Relaxed point defects in Sn7Hf5O24 (P1)

Each is one defect in a periodic cell, named by the atoms that it adds and removes. Nearby atoms may have rearranged, and its site needn't be the most stable one. Unless it was free, the lattice is the bulk crystal's, which may come from another functional.

Hf in place of one O atom (Hf16O71Sn21, charge +6), loosely relaxed in r2SCAN+rVV10:
108
Lattice="-6.4536 -1.0653 -9.0827 -4.3822 -5.6743 9.0827 -10.2578 6.738 0.0016" pbc="T T T"
O -10.225 1.463 -8.778
Sn -7.3 -1.062 -7.743
Hf -12.681 3.399 -7.292
O -14.644 3.578 -6.79
O -12.206 1.562 -6.607
O -9.395 1.316 -6.331
O -7.168 -0.546 -5.817
O -11.358 -0.627 -5.444
O -4.313 -0.572 -5.427
O -9.266 -2.767 -5.281
O -12.57 4.055 -5.256
Sn -12.807 0.815 -4.764
Sn -5.849 0.754 -4.812
Hf -14.557 4.19 -4.752
O -16.503 3.585 -4.636
O -14.38 2.065 -4.403
Sn -7.739 -1.859 -4.278
Hf -9.325 1.527 -4.295
O -7.31 2.067 -4.344
Hf -16.343 1.494 -4.25
O -11.289 1.696 -3.745
O -9.03 -0.353 -3.649
O -13.344 -0.564 -3.264
O -6.276 -0.609 -3.326
O -10.947 -2.148 -2.824
O -14.276 4.363 -2.74
O -11.414 4.221 -2.473
O -8.222 -2.523 -2.381
O -9.186 2.044 -2.234
O -16.28 2.118 -2.22
Sn -16.583 -1.138 -1.689
Sn -9.485 -0.936 -1.745
Hf -18.231 2.317 -1.742
Hf -11.145 2.311 -1.68
Sn -12.899 5.477 -1.732
O -6.097 1.735 -1.603
O -13.165 1.769 -1.622
O -10.111 -4.77 -1.472
O -4 0.186 -1.389
Sn -11.463 -3.198 -1.261
Hf -5.99 -0.386 -1.316
Hf -13.12 -0.233 -1.266
O -18.101 0.184 -1.305
O -11.115 0.186 -1.345
Sn -14.734 2.97 -1.264
Sn -7.672 2.861 -1.178
O -0.923 -0.276 -0.841
O -15.106 -0.198 -0.718
O -7.959 -0.145 -0.73
O -5.826 -2.28 -0.628
O -9.235 4.124 -0.514
O -12.933 -2.211 -0.414
O -13.295 4.181 -0.254
O -10.056 -2.29 -0.21
O -7.828 -4.215 0.246
O -10.976 2.34 0.335
O -15.199 2.314 0.639
O -20.03 0.114 0.675
O -13.087 0.186 0.839
O -5.869 0.232 0.774
O -8.047 2.25 0.765
Sn -6.374 -2.994 1.186
O -2.858 -0.178 1.341
Sn -7.863 0.315 1.339
Sn -15.091 0.403 1.313
O -17.071 -0.143 1.396
Sn -9.605 3.487 1.414
Sn -13.539 -2.802 1.471
O -9.89 -0.156 1.467
Sn -8.323 -5.595 1.698
O -7.845 -1.736 1.696
O -11.143 4.788 1.673
Hf -2.934 -2.363 1.768
Hf -9.845 -2.216 1.839
O -15.073 -1.639 1.789
Sn -11.5 1.002 1.781
Sn -4.374 1.169 1.768
O -11.851 -2.152 2.306
O -4.887 -2.162 2.308
O -9.771 -4.211 2.353
O -12.9 2.512 2.404
O -6.904 -4.353 2.619
O -10.177 2.238 2.877
O -7.725 0.617 3.342
O -14.877 0.643 3.376
O -12.059 0.301 3.658
O -9.78 -1.682 3.866
Sn -13.344 1.801 4.212
Hf -4.784 -1.438 4.263
O -13.764 -2.019 4.427
Hf -11.748 -1.537 4.449
Hf -6.938 -4.08 4.501
O -6.771 -2.057 4.465
Sn -15.359 -0.842 4.701
O -4.748 -3.732 4.823
Sn -8.277 -0.706 4.822
O -8.714 -3.979 5.319
O -11.948 2.689 5.355
O -9.75 0.629 5.503
O -16.668 0.861 5.571
O -13.948 0.6 5.932
O -11.844 -1.173 6.525
Hf -5.025 -4.734 6.604
O -8.79 -1.509 6.688
O -6.467 -3.393 6.956
Hf -8.558 -3.381 7.401
Hf -13.307 0.217 7.876
O -10.75 -1.407 8.845

Hf in place of one O atom (Hf16O71Sn21, charge -2), loosely relaxed in r2SCAN+rVV10:
108
Lattice="-6.4536 -1.0653 -9.0827 -4.3822 -5.6743 9.0827 -10.2578 6.738 0.0016" pbc="T T T"
O -10.311 1.365 -8.807
Sn -7.329 -0.654 -7.771
Hf -12.574 3.386 -7.326
O -14.554 3.555 -6.812
O -12.306 1.5 -6.675
O -9.599 1.274 -6.268
O -7.229 -0.506 -5.769
O -11.504 -0.704 -5.502
O -4.336 -0.617 -5.391
O -12.483 4 -5.321
O -9.318 -2.757 -5.233
Sn -5.893 0.723 -4.803
Sn -12.825 0.765 -4.821
Hf -14.448 4.174 -4.76
O -16.421 3.639 -4.72
O -7.343 2.066 -4.459
O -14.286 2.091 -4.412
Sn -7.734 -1.899 -4.293
Hf -16.265 1.494 -4.312
Hf -9.317 1.52 -4.287
O -11.293 1.554 -3.79
O -18.119 1.777 -3.78
O -9.057 -0.384 -3.633
O -13.385 -0.573 -3.335
O -6.342 -0.633 -3.324
O -11.099 -2.134 -2.767
O -14.341 4.388 -2.753
O -11.571 4.007 -2.633
O -8.204 -2.552 -2.396
O -16.139 2.106 -2.277
O -9.224 2.125 -2.266
O -9.74 -5.198 -1.804
Sn -9.621 -1.114 -1.775
Hf -18.149 2.242 -1.785
Hf -11.22 2.298 -1.762
Sn -16.53 -1.232 -1.724
Sn -2.714 -1.094 -1.731
O -13.186 1.714 -1.656
O -6.265 1.706 -1.675
O -11.1 0.19 -1.352
Hf -13.049 -0.36 -1.325
Hf -6.2 -0.417 -1.318
O -17.906 0.149 -1.285
Sn -14.69 2.987 -1.256
Sn -11.652 -3.582 -1.185
O -4.345 0.174 -1.194
Sn -7.724 2.972 -1.228
O -15.046 -0.26 -0.785
O -8.153 -0.191 -0.746
O -5.894 -2.306 -0.631
O -0.666 0.03 -0.629
O -9.092 4.366 -0.52
O -12.954 -2.184 -0.443
O -10.128 -2.455 -0.286
O -13.369 4.224 -0.241
O -10.939 2.466 0.247
O -7.797 -4.241 0.258
O -15.224 2.246 0.576
O -12.998 0.27 0.715
O -8.166 2.261 0.67
O -6.051 0.2 0.799
O -19.908 0.196 0.91
O -11.813 -4.307 0.973
Sn -6.377 -3.004 1.202
Sn -14.99 0.312 1.228
Sn -8.026 0.326 1.294
Sn -9.625 3.682 1.327
Sn -13.415 -3.038 1.389
O -16.985 -0.196 1.372
O -9.998 -0.194 1.411
O -2.902 -0.119 1.386
O -14.974 -1.811 1.602
O -7.955 -1.764 1.6
O -11.124 5.032 1.633
Hf -9.976 -2.321 1.736
Hf -2.875 -2.232 1.747
Sn -11.49 1.119 1.737
Sn -4.488 1.104 1.732
Sn -8.167 -5.591 1.787
O -4.866 -2.171 2.292
O -11.922 -2.015 2.304
O -12.778 2.631 2.273
O -6.702 -4.418 2.612
O -9.489 -4.113 2.559
O -10.092 2.35 2.77
O -14.616 0.368 3.163
O -7.878 0.695 3.293
O -11.904 0.428 3.65
O -9.85 -1.658 3.796
O -6.951 -1.941 4.2
Sn -13.367 1.962 4.215
Hf -11.817 -1.458 4.337
O -13.778 -2.06 4.425
Hf -4.879 -1.512 4.354
Hf -7.089 -3.993 4.526
Sn -15.32 -0.77 4.705
Sn -8.367 -0.688 4.749
O -16.506 0.933 4.941
O -5.236 -3.364 5.102
O -8.886 -4.011 5.368
O -9.71 0.653 5.501
O -14.163 0.258 6.149
O -11.633 -1.259 6.393
Hf -5.236 -4.855 6.528
O -8.716 -1.567 6.636
Hf -8.631 -3.503 7.381
Hf -13.351 0.599 7.975
O -10.653 -1.497 8.819

Hf in place of one O atom (Hf16O71Sn21, charge -4), loosely relaxed in r2SCAN+rVV10:
108
Lattice="-6.4536 -1.0653 -9.0827 -4.3822 -5.6743 9.0827 -10.2578 6.738 0.0016" pbc="T T T"
O -11.198 1.706 -8.562
Sn -7.293 -0.456 -7.854
Hf -12.5 3.249 -7.417
O -14.493 3.468 -6.784
O -12.382 1.479 -6.465
O -9.582 1.284 -6.393
O -7.167 -0.516 -5.655
O -11.414 -0.714 -5.431
O -4.264 -0.609 -5.362
O -12.436 3.988 -5.366
O -9.148 -2.773 -5.268
Sn -5.834 0.72 -4.752
Hf -14.393 4.135 -4.789
Sn -12.832 0.727 -4.692
O -16.381 3.631 -4.677
Hf -9.346 1.463 -4.376
O -7.347 2.024 -4.407
Sn -7.654 -1.865 -4.251
Hf -16.267 1.493 -4.276
O -14.307 2.083 -4.319
O -11.264 1.621 -3.744
O -9.018 -0.366 -3.607
O -6.261 -0.611 -3.221
O -13.302 -0.487 -3.189
O -11.011 -2.071 -2.905
O -14.273 4.429 -2.768
O -11.466 4.162 -2.617
O -8.215 -2.542 -2.392
O -9.173 2.077 -2.341
O -16.206 2.214 -2.289
Sn -9.629 -1.061 -1.768
Sn -16.494 -1.15 -1.728
Sn -2.745 -1.018 -1.676
Hf -18.208 2.259 -1.729
Hf -11.086 2.448 -1.723
O -9.72 -5.308 -1.643
O -6.244 1.711 -1.621
O -13.105 1.892 -1.628
Sn -11.777 -3.413 -1.484
O -17.833 0.25 -1.351
Hf -13.04 -0.148 -1.266
O -11.053 0.291 -1.317
Sn -7.707 2.968 -1.284
Sn -14.704 3.059 -1.275
Hf -6.243 -0.376 -1.229
O -4.387 0.167 -0.958
O -15.04 -0.116 -0.758
O -10.754 6.383 -0.764
O -8.187 -0.188 -0.676
O -9.344 4.144 -0.724
O -5.899 -2.284 -0.606
O -12.878 -2.015 -0.527
O -10.172 -2.464 -0.346
O -13.323 4.255 -0.257
O -13.342 -4.547 -0.223
O -7.788 -4.215 0.281
O -11.021 2.499 0.332
O -15.208 2.305 0.568
O -8.16 2.277 0.658
O -19.666 -0.066 0.811
O -13.016 0.346 0.808
O -6.13 0.154 0.897
Sn -13.597 -3.052 1.147
Sn -6.345 -2.978 1.255
Sn -15.012 0.399 1.263
Sn -9.591 3.708 1.309
O -16.932 -0.204 1.438
O -10.038 -0.187 1.417
O -3 -0.159 1.434
Sn -8.069 0.358 1.392
O -7.952 -1.78 1.648
O -14.949 -1.678 1.632
O -11.045 5.06 1.642
Hf -9.964 -2.34 1.69
Hf -2.742 -2.177 1.721
Sn -8.162 -5.633 1.768
Sn -4.565 1.1 1.762
Sn -11.49 1.163 1.793
O -11.984 -2.336 2.136
O -4.757 -2.162 2.208
O -9.557 -4.194 2.481
O -12.837 2.631 2.464
O -6.693 -4.457 2.606
O -10.083 2.363 2.79
O -14.621 0.563 3.232
O -7.848 0.679 3.359
O -10.014 -1.757 3.623
O -11.96 0.357 3.64
O -6.54 -2.209 4.132
Hf -4.681 -1.567 4.242
O -13.819 -2.097 4.348
Hf -11.836 -1.579 4.282
Sn -13.312 1.824 4.272
Hf -6.971 -4.097 4.568
Sn -15.298 -0.772 4.663
Sn -8.287 -0.919 4.8
O -4.599 -3.721 4.862
O -16.454 0.869 5.077
O -11.818 2.757 5.273
O -8.762 -4.025 5.432
O -9.728 0.731 5.538
O -13.917 0.519 5.825
O -11.671 -1.238 6.322
Hf -5.148 -4.877 6.686
O -8.86 -1.648 7.226
Hf -8.541 -3.533 7.573
Hf -13.171 0.42 7.984
O -11.15 -1.127 8.826

Hf in place of one O atom (Hf16O71Sn21, charge +3, atomic moments summing to 0.7 μB), loosely relaxed in r2SCAN+rVV10:
108
Lattice="-6.4536 -1.0653 -9.0827 -4.3822 -5.6743 9.0827 -10.2578 6.738 0.0016" pbc="T T T"
O -10.347 1.396 -8.803
Sn -7.397 -0.695 -7.852
Hf -12.578 3.393 -7.314
O -14.569 3.605 -6.819
O -12.301 1.516 -6.635
O -9.582 1.293 -6.249
O -7.161 -0.518 -5.828
O -11.473 -0.709 -5.46
O -4.221 -0.539 -5.391
O -9.292 -2.76 -5.26
O -12.508 4.04 -5.269
Sn -5.876 0.744 -4.823
Sn -12.831 0.781 -4.782
Hf -14.512 4.176 -4.787
O -16.474 3.605 -4.693
O -14.364 2.07 -4.441
O -7.318 2.079 -4.38
Sn -7.736 -1.847 -4.328
Hf -16.33 1.474 -4.308
Hf -9.321 1.54 -4.267
O -11.306 1.664 -3.771
O -9.044 -0.355 -3.643
O -13.364 -0.589 -3.307
O -6.289 -0.62 -3.338
O -11.03 -2.192 -2.799
O -14.268 4.352 -2.768
O -11.45 4.201 -2.463
O -8.217 -2.56 -2.445
O -16.241 2.116 -2.305
O -9.216 2.13 -2.233
Sn -9.588 -1.084 -1.786
Hf -18.201 2.295 -1.777
Sn -16.509 -1.2 -1.73
O -13.183 1.756 -1.678
Hf -11.192 2.293 -1.718
Sn -12.915 5.484 -1.737
O -9.813 -5.222 -1.637
O -6.188 1.726 -1.636
O -11.103 0.203 -1.352
O -4.076 0.158 -1.415
Hf -6.09 -0.415 -1.326
Hf -13.085 -0.292 -1.298
O -17.925 0.161 -1.292
Sn -14.735 2.956 -1.28
Sn -7.713 2.964 -1.188
Sn -11.688 -3.427 -1.122
O -1.069 -0.168 -0.901
O -15.073 -0.201 -0.765
O -8.055 -0.22 -0.779
O -5.864 -2.301 -0.664
O -9.135 4.347 -0.517
O -13.011 -2.12 -0.398
O -10.125 -2.414 -0.28
O -13.356 4.205 -0.253
O -7.826 -4.216 0.221
O -10.991 2.476 0.286
O -15.235 2.272 0.581
O -20.031 0.164 0.695
O -5.97 0.223 0.737
O -8.162 2.267 0.693
O -11.917 -4.371 0.848
O -13.048 0.309 0.768
Sn -6.373 -2.992 1.182
Sn -7.967 0.325 1.28
Sn -15.036 0.354 1.268
Sn -13.436 -3.009 1.427
O -17.025 -0.177 1.379
O -9.962 -0.171 1.417
O -2.939 -0.142 1.373
Sn -9.637 3.682 1.35
O -7.904 -1.749 1.648
O -11.15 5.027 1.588
Sn -8.282 -5.615 1.675
O -14.97 -1.723 1.723
Sn -11.486 1.104 1.736
Hf -9.929 -2.277 1.751
Hf -2.894 -2.247 1.758
Sn -4.476 1.127 1.774
O -11.884 -2.068 2.339
O -4.881 -2.147 2.276
O -12.877 2.595 2.397
O -9.575 -4.151 2.477
O -6.792 -4.423 2.558
O -10.144 2.343 2.787
O -14.827 0.608 3.31
O -7.791 0.616 3.294
O -12.01 0.371 3.625
O -9.793 -1.684 3.818
Sn -13.355 1.816 4.181
Hf -4.825 -1.507 4.32
O -6.821 -2.155 4.442
Hf -11.751 -1.502 4.375
Hf -7.057 -4.214 4.455
O -13.756 -2.011 4.461
O -4.787 -3.747 4.748
Sn -15.326 -0.811 4.729
Sn -8.276 -0.748 4.753
O -8.787 -4.003 5.346
O -11.896 2.679 5.283
O -9.707 0.616 5.462
O -16.671 0.815 5.528
O -14.012 0.578 5.847
O -11.76 -1.156 6.473
Hf -5.095 -4.641 6.563
O -8.728 -1.563 6.64
Hf -8.67 -3.436 7.398
Hf -13.258 0.477 7.823
O -10.633 -1.483 8.82

Hf in place of one O atom (Hf16O71Sn21, charge +1, atomic moments summing to 0.8 μB), loosely relaxed in r2SCAN+rVV10:
108
Lattice="-6.4536 -1.0653 -9.0827 -4.3822 -5.6743 9.0827 -10.2578 6.738 0.0016" pbc="T T T"
O -10.376 1.452 -8.773
Sn -7.454 -1.012 -8.033
Hf -12.656 3.485 -7.341
O -14.599 3.503 -6.816
O -12.238 1.571 -6.65
O -9.358 1.381 -6.346
O -7.316 -0.629 -6.001
O -11.339 -0.581 -5.428
O -9.228 -2.7 -5.34
O -4.195 -0.78 -5.331
O -12.484 3.968 -5.294
Sn -12.855 0.77 -4.836
Hf -14.475 4.078 -4.766
O -16.475 3.59 -4.691
Sn -5.376 0.643 -4.468
O -7.552 2.136 -4.477
O -14.379 1.992 -4.416
Sn -7.708 -1.835 -4.334
Hf -16.364 1.48 -4.338
Hf -9.482 1.561 -4.24
O -11.418 1.691 -3.752
O -9.075 -0.36 -3.651
O -13.34 -0.574 -3.325
O -6.286 -0.733 -3.23
O -14.239 4.334 -2.765
O -10.988 -2.338 -2.714
O -8.223 -2.579 -2.459
O -11.437 4.164 -2.491
O -16.23 2.111 -2.283
O -9.249 2.117 -2.267
Sn -16.608 -1.147 -1.757
Sn -9.577 -1.115 -1.771
Hf -18.219 2.259 -1.762
Sn -12.855 5.565 -1.823
O -6.108 1.745 -1.735
Hf -11.256 2.314 -1.722
O -9.93 -5.048 -1.576
O -13.215 1.717 -1.604
O -18.127 0.132 -1.431
O -11.122 0.159 -1.398
O -4.075 0.164 -1.421
Hf -13.098 -0.355 -1.323
Sn -14.738 3.009 -1.274
Sn -7.664 2.968 -1.278
Sn -11.407 -3.73 -1.208
Hf -6.045 -0.369 -1.25
O -1.039 -0.289 -0.931
O -15.107 -0.226 -0.761
O -8.061 -0.21 -0.762
O -12.864 -2.289 -0.599
O -5.795 -2.244 -0.563
O -9.109 4.359 -0.644
O -13.285 4.219 -0.312
O -10.066 -2.465 -0.245
O -7.639 -4.192 0.18
O -10.985 2.415 0.259
O -8.139 2.28 0.616
O -11.93 -4.56 0.703
O -20.104 -0.022 0.679
O -15.12 2.346 0.656
O -13.071 0.175 0.789
O -5.959 0.315 0.759
Sn -13.555 -2.827 1.199
Sn -9.613 3.65 1.241
Sn -6.343 -3.031 1.278
O -3.013 -0.196 1.294
Sn -15.118 0.414 1.26
Sn -7.95 0.384 1.265
O -17.122 -0.071 1.408
O -9.982 -0.13 1.395
O -11.207 4.831 1.578
Hf -2.97 -2.333 1.722
Hf -9.747 -2.125 1.726
O -7.802 -1.677 1.661
O -15.031 -1.635 1.688
Sn -11.545 1.121 1.735
Sn -8.508 -5.459 1.755
Sn -4.427 1.166 1.772
O -11.889 -2.237 2.234
O -4.889 -2.068 2.304
O -12.897 2.56 2.426
O -10.119 2.325 2.743
Hf -11.486 -4.292 2.758
O -6.903 -4.245 2.809
O -7.774 0.592 3.274
O -14.911 0.721 3.284
O -12.047 0.354 3.572
O -9.829 -1.69 3.809
Sn -13.39 1.825 4.27
O -13.868 -1.995 4.375
Hf -11.864 -1.471 4.379
Hf -4.723 -1.442 4.353
O -6.689 -1.996 4.47
O -4.542 -3.537 4.71
Sn -15.371 -0.72 4.719
Hf -6.469 -4.128 4.759
Sn -8.271 -0.781 4.781
O -11.875 2.69 5.273
O -8.364 -3.921 5.423
O -9.703 0.629 5.433
O -16.685 0.71 5.46
O -13.89 0.455 5.712
O -11.599 -1.308 6.345
O -8.74 -1.49 6.677
O -6.449 -3.535 6.906
Hf -8.439 -3.378 7.376
Hf -13.612 0.61 7.73
O -10.67 -1.43 8.806

Hf in place of one O atom (Hf16O71Sn21, charge +5, atomic moments summing to 0.7 μB), loosely relaxed in r2SCAN+rVV10:
108
Lattice="-6.4536 -1.0653 -9.0827 -4.3822 -5.6743 9.0827 -10.2578 6.738 0.0016" pbc="T T T"
O -10.222 1.425 -8.774
Sn -7.336 -0.976 -7.782
Hf -12.66 3.409 -7.299
O -14.621 3.596 -6.793
O -12.221 1.555 -6.62
O -9.434 1.309 -6.308
O -7.196 -0.526 -5.825
O -11.388 -0.661 -5.431
O -4.311 -0.565 -5.413
O -9.278 -2.767 -5.251
O -12.547 4.058 -5.256
Sn -5.875 0.748 -4.819
Sn -12.811 0.807 -4.78
Hf -14.534 4.188 -4.752
O -16.488 3.597 -4.65
O -14.361 2.073 -4.419
O -7.329 2.065 -4.353
Sn -7.739 -1.861 -4.287
Hf -16.325 1.492 -4.277
Hf -9.327 1.518 -4.272
O -11.296 1.688 -3.76
O -9.099 -0.393 -3.637
O -13.303 -0.582 -3.29
O -6.311 -0.61 -3.332
O -11.009 -2.347 -2.661
O -14.275 4.365 -2.738
O -11.435 4.207 -2.458
O -8.209 -2.545 -2.396
O -16.232 2.113 -2.249
O -9.2 2.1 -2.234
Sn -16.548 -1.161 -1.7
Sn -9.536 -1.034 -1.739
Hf -18.173 2.309 -1.743
Hf -11.177 2.292 -1.707
Sn -12.904 5.493 -1.729
O -9.922 -5.035 -1.56
O -6.143 1.722 -1.618
O -13.176 1.751 -1.629
O -11.11 0.174 -1.354
O -4.044 0.173 -1.398
Hf -6.036 -0.39 -1.318
Hf -13.103 -0.278 -1.28
O -18.016 0.175 -1.286
Sn -7.677 2.917 -1.186
Sn -14.721 2.975 -1.249
Sn -11.475 -3.363 -0.97
O -0.963 -0.238 -0.859
O -15.088 -0.194 -0.725
O -8.006 -0.183 -0.742
O -5.841 -2.286 -0.621
O -9.139 4.27 -0.491
O -12.979 -2.179 -0.399
O -9.984 -2.327 -0.165
O -13.312 4.203 -0.239
O -7.797 -4.217 0.251
O -10.962 2.397 0.303
O -15.193 2.321 0.65
O -20.037 0.156 0.708
O -8.084 2.27 0.733
O -13.064 0.229 0.816
O -5.903 0.237 0.766
Sn -6.361 -2.979 1.219
Sn -7.897 0.334 1.312
Sn -15.068 0.402 1.302
O -2.889 -0.17 1.355
O -17.059 -0.141 1.396
Sn -9.61 3.564 1.383
Sn -13.543 -2.832 1.471
O -9.911 -0.146 1.464
Sn -8.303 -5.583 1.714
O -7.843 -1.72 1.715
O -11.15 4.86 1.659
Hf -2.939 -2.326 1.787
O -15.059 -1.642 1.78
Sn -11.492 1.051 1.762
Sn -4.406 1.148 1.782
Hf -9.836 -2.202 1.876
O -11.853 -2.164 2.306
O -9.747 -4.193 2.376
O -4.883 -2.145 2.35
O -12.88 2.543 2.409
O -6.889 -4.351 2.641
O -10.161 2.286 2.839
O -14.842 0.63 3.349
O -7.752 0.636 3.324
O -12.033 0.316 3.644
O -9.791 -1.667 3.885
Sn -13.336 1.802 4.208
O -6.784 -2.061 4.429
O -13.774 -2.022 4.432
Hf -11.77 -1.532 4.434
Hf -4.79 -1.459 4.363
Hf -6.998 -4.08 4.54
Sn -15.35 -0.816 4.722
O -4.743 -3.733 4.786
Sn -8.264 -0.702 4.807
O -8.786 -3.971 5.311
O -11.906 2.673 5.335
O -9.702 0.646 5.502
O -16.656 0.839 5.551
O -13.988 0.581 5.896
O -11.788 -1.164 6.496
Hf -5.048 -4.672 6.576
O -8.754 -1.509 6.674
O -6.593 -3.464 6.796
Hf -8.592 -3.386 7.411
Hf -13.299 0.376 7.871
O -10.645 -1.461 8.838

Hf in place of one O atom (Hf16O71Sn21, charge -1, atomic moments summing to 0.6 μB), loosely relaxed in r2SCAN+rVV10:
108
Lattice="-6.4536 -1.0653 -9.0827 -4.3822 -5.6743 9.0827 -10.2578 6.738 0.0016" pbc="T T T"
O -10.315 1.369 -8.8
Sn -7.338 -0.666 -7.782
Hf -12.576 3.382 -7.327
O -14.555 3.563 -6.814
O -12.3 1.502 -6.671
O -9.589 1.269 -6.267
O -7.209 -0.502 -5.776
O -11.505 -0.702 -5.495
O -4.3 -0.593 -5.378
O -12.487 4.005 -5.321
O -9.331 -2.761 -5.229
Sn -5.878 0.729 -4.792
Sn -12.827 0.776 -4.816
Hf -14.454 4.178 -4.755
O -16.428 3.64 -4.722
O -14.295 2.095 -4.413
O -7.331 2.066 -4.44
Sn -7.74 -1.893 -4.306
Hf -16.273 1.497 -4.311
Hf -9.314 1.518 -4.284
O -11.292 1.569 -3.792
O -18.137 1.757 -3.78
O -9.061 -0.387 -3.635
O -13.376 -0.582 -3.343
O -6.341 -0.627 -3.325
O -11.099 -2.154 -2.761
O -14.337 4.39 -2.755
O -11.565 4.029 -2.62
O -8.199 -2.549 -2.404
O -16.147 2.111 -2.28
O -9.234 2.128 -2.264
O -9.755 -5.198 -1.802
Sn -9.624 -1.121 -1.773
Hf -18.146 2.255 -1.791
Hf -11.228 2.3 -1.758
Sn -16.527 -1.218 -1.73
Sn -2.705 -1.089 -1.72
O -13.186 1.705 -1.666
O -6.298 1.715 -1.662
O -11.099 0.189 -1.356
Hf -13.046 -0.371 -1.328
Hf -6.194 -0.434 -1.317
O -17.902 0.161 -1.281
Sn -14.682 2.983 -1.266
Sn -11.659 -3.599 -1.165
O -4.348 0.213 -1.238
Sn -7.754 2.986 -1.221
O -15.043 -0.258 -0.787
O -8.147 -0.195 -0.755
O -0.648 0.011 -0.654
O -5.89 -2.313 -0.644
O -9.103 4.362 -0.497
O -12.961 -2.192 -0.439
O -10.131 -2.473 -0.288
O -13.366 4.222 -0.24
O -7.804 -4.237 0.253
O -10.945 2.464 0.253
O -15.224 2.25 0.568
O -13 0.264 0.716
O -8.167 2.266 0.676
O -6.041 0.201 0.789
O -19.914 0.2 0.913
O -11.804 -4.314 0.967
Sn -6.374 -2.996 1.189
Sn -14.99 0.316 1.229
Sn -8.021 0.328 1.287
Sn -13.414 -3.031 1.399
O -16.986 -0.199 1.364
O -9.996 -0.196 1.411
O -2.907 -0.124 1.377
Sn -9.634 3.677 1.35
O -14.975 -1.804 1.614
O -7.951 -1.761 1.588
O -11.132 5.03 1.636
Hf -9.969 -2.316 1.736
Hf -2.883 -2.24 1.75
Sn -11.495 1.112 1.74
Sn -4.485 1.102 1.742
Sn -8.165 -5.593 1.776
O -4.872 -2.176 2.297
O -11.915 -2.02 2.311
O -12.788 2.622 2.29
O -6.687 -4.422 2.59
O -9.443 -4.092 2.593
O -10.102 2.339 2.777
O -14.627 0.38 3.174
O -7.871 0.7 3.287
O -11.929 0.43 3.659
O -9.85 -1.655 3.796
O -6.965 -1.954 4.174
Sn -13.363 1.961 4.206
Hf -11.809 -1.456 4.346
O -13.769 -2.064 4.421
Hf -4.889 -1.499 4.355
Hf -7.097 -4.014 4.459
Sn -15.314 -0.793 4.7
Sn -8.364 -0.683 4.737
O -16.492 0.947 4.952
O -5.316 -3.348 5.129
O -8.843 -4.024 5.404
O -9.712 0.654 5.493
O -14.126 0.241 6.162
O -11.638 -1.253 6.405
Hf -5.161 -4.867 6.464
O -8.712 -1.558 6.624
Hf -8.746 -3.459 7.419
Hf -13.322 0.577 8.002
O -10.62 -1.523 8.803

Sn in place of one O atom (Hf15O71Sn22, charge +2), loosely relaxed in r2SCAN+rVV10:
108
Lattice="-6.4536 -1.0653 -9.0827 -4.3822 -5.6743 9.0827 -10.2578 6.738 0.0016" pbc="T T T"
O -10.418 1.379 -8.873
Sn -7.378 -0.807 -7.693
Hf -12.555 3.378 -7.355
O -14.535 3.581 -6.853
O -12.309 1.507 -6.665
O -9.577 1.335 -6.332
O -7.191 -0.488 -5.745
O -11.439 -0.697 -5.481
O -4.349 -0.645 -5.447
O -9.232 -2.734 -5.299
O -12.456 4.033 -5.302
Sn -12.807 0.769 -4.795
Sn -5.803 0.761 -4.794
Hf -14.463 4.135 -4.8
O -16.438 3.597 -4.691
O -14.342 2.045 -4.476
O -7.308 2.065 -4.45
Sn -7.697 -1.865 -4.295
Hf -16.32 1.478 -4.349
Hf -9.309 1.57 -4.343
O -11.296 1.641 -3.794
O -8.948 -0.293 -3.643
O -13.327 -0.586 -3.314
O -6.229 -0.646 -3.335
O -10.82 -2.086 -2.902
O -14.275 4.265 -2.77
O -11.428 4.16 -2.458
O -8.148 -2.531 -2.406
O -16.168 2.024 -2.298
O -9.262 2.109 -2.262
Sn -16.587 -1.142 -1.765
Sn -9.503 -0.924 -1.795
Hf -18.098 2.292 -1.755
Sn -12.912 5.434 -1.81
O -9.732 -5.056 -1.651
O -6.411 1.597 -1.724
O -13.197 1.689 -1.661
Hf -11.241 2.251 -1.743
Sn -11.072 -3.47 -1.474
O -18.077 0.108 -1.354
Hf -6.081 -0.503 -1.322
Hf -13.092 -0.414 -1.288
O -4.149 0.036 -1.335
O -11.119 0.18 -1.348
Sn -7.787 3.017 -1.264
Sn -14.716 2.906 -1.244
O -15.086 -0.24 -0.757
O -1.128 -0.178 -0.835
O -8.026 -0.224 -0.699
O -5.893 -2.399 -0.633
O -9.079 4.485 -0.571
O -12.854 -2.261 -0.534
O -9.935 -2.339 -0.288
O -13.329 4.173 -0.271
O -7.762 -4.281 0.277
O -10.996 2.486 0.266
O -15.209 2.248 0.648
O -8.167 2.294 0.633
O -12.157 -4.627 0.681
O -20.086 0.221 0.747
O -5.967 0.231 0.735
O -13.024 0.249 0.77
Sn -6.374 -3.048 1.248
Sn -13.391 -2.999 1.292
Sn -15.013 0.32 1.284
Sn -7.946 0.362 1.292
Sn -9.597 3.685 1.282
O -17.023 -0.183 1.361
O -2.946 -0.183 1.384
O -9.946 -0.137 1.43
O -11.133 4.963 1.622
Sn -8.292 -5.635 1.733
Hf -2.884 -2.309 1.741
O -14.943 -1.752 1.655
O -7.845 -1.736 1.706
Hf -9.856 -2.243 1.768
Sn -11.501 1.127 1.76
Sn -4.466 1.12 1.755
O -4.864 -2.152 2.256
O -11.842 -2.134 2.258
O -9.675 -4.174 2.413
O -12.895 2.575 2.459
O -6.901 -4.377 2.737
O -10.115 2.36 2.747
O -14.866 0.647 3.306
O -7.773 0.623 3.294
O -12.027 0.385 3.624
O -9.771 -1.674 3.802
Hf -11.769 -1.502 4.315
Hf -4.77 -1.526 4.263
Sn -13.407 1.845 4.312
O -13.765 -2.011 4.426
O -6.753 -2.099 4.564
Hf -6.747 -4.187 4.66
O -4.73 -3.642 4.75
Sn -15.311 -0.745 4.764
Sn -8.257 -0.739 4.755
O -11.847 2.718 5.289
O -8.69 -3.99 5.365
O -9.694 0.638 5.43
O -16.724 0.73 5.534
O -13.92 0.481 5.786
O -11.551 -1.339 6.341
O -8.703 -1.457 6.641
Hf -9.026 -3.271 7.332
Hf -13.577 0.72 7.771
Sn -6.492 -4.066 7.858
O -10.524 -1.603 8.728
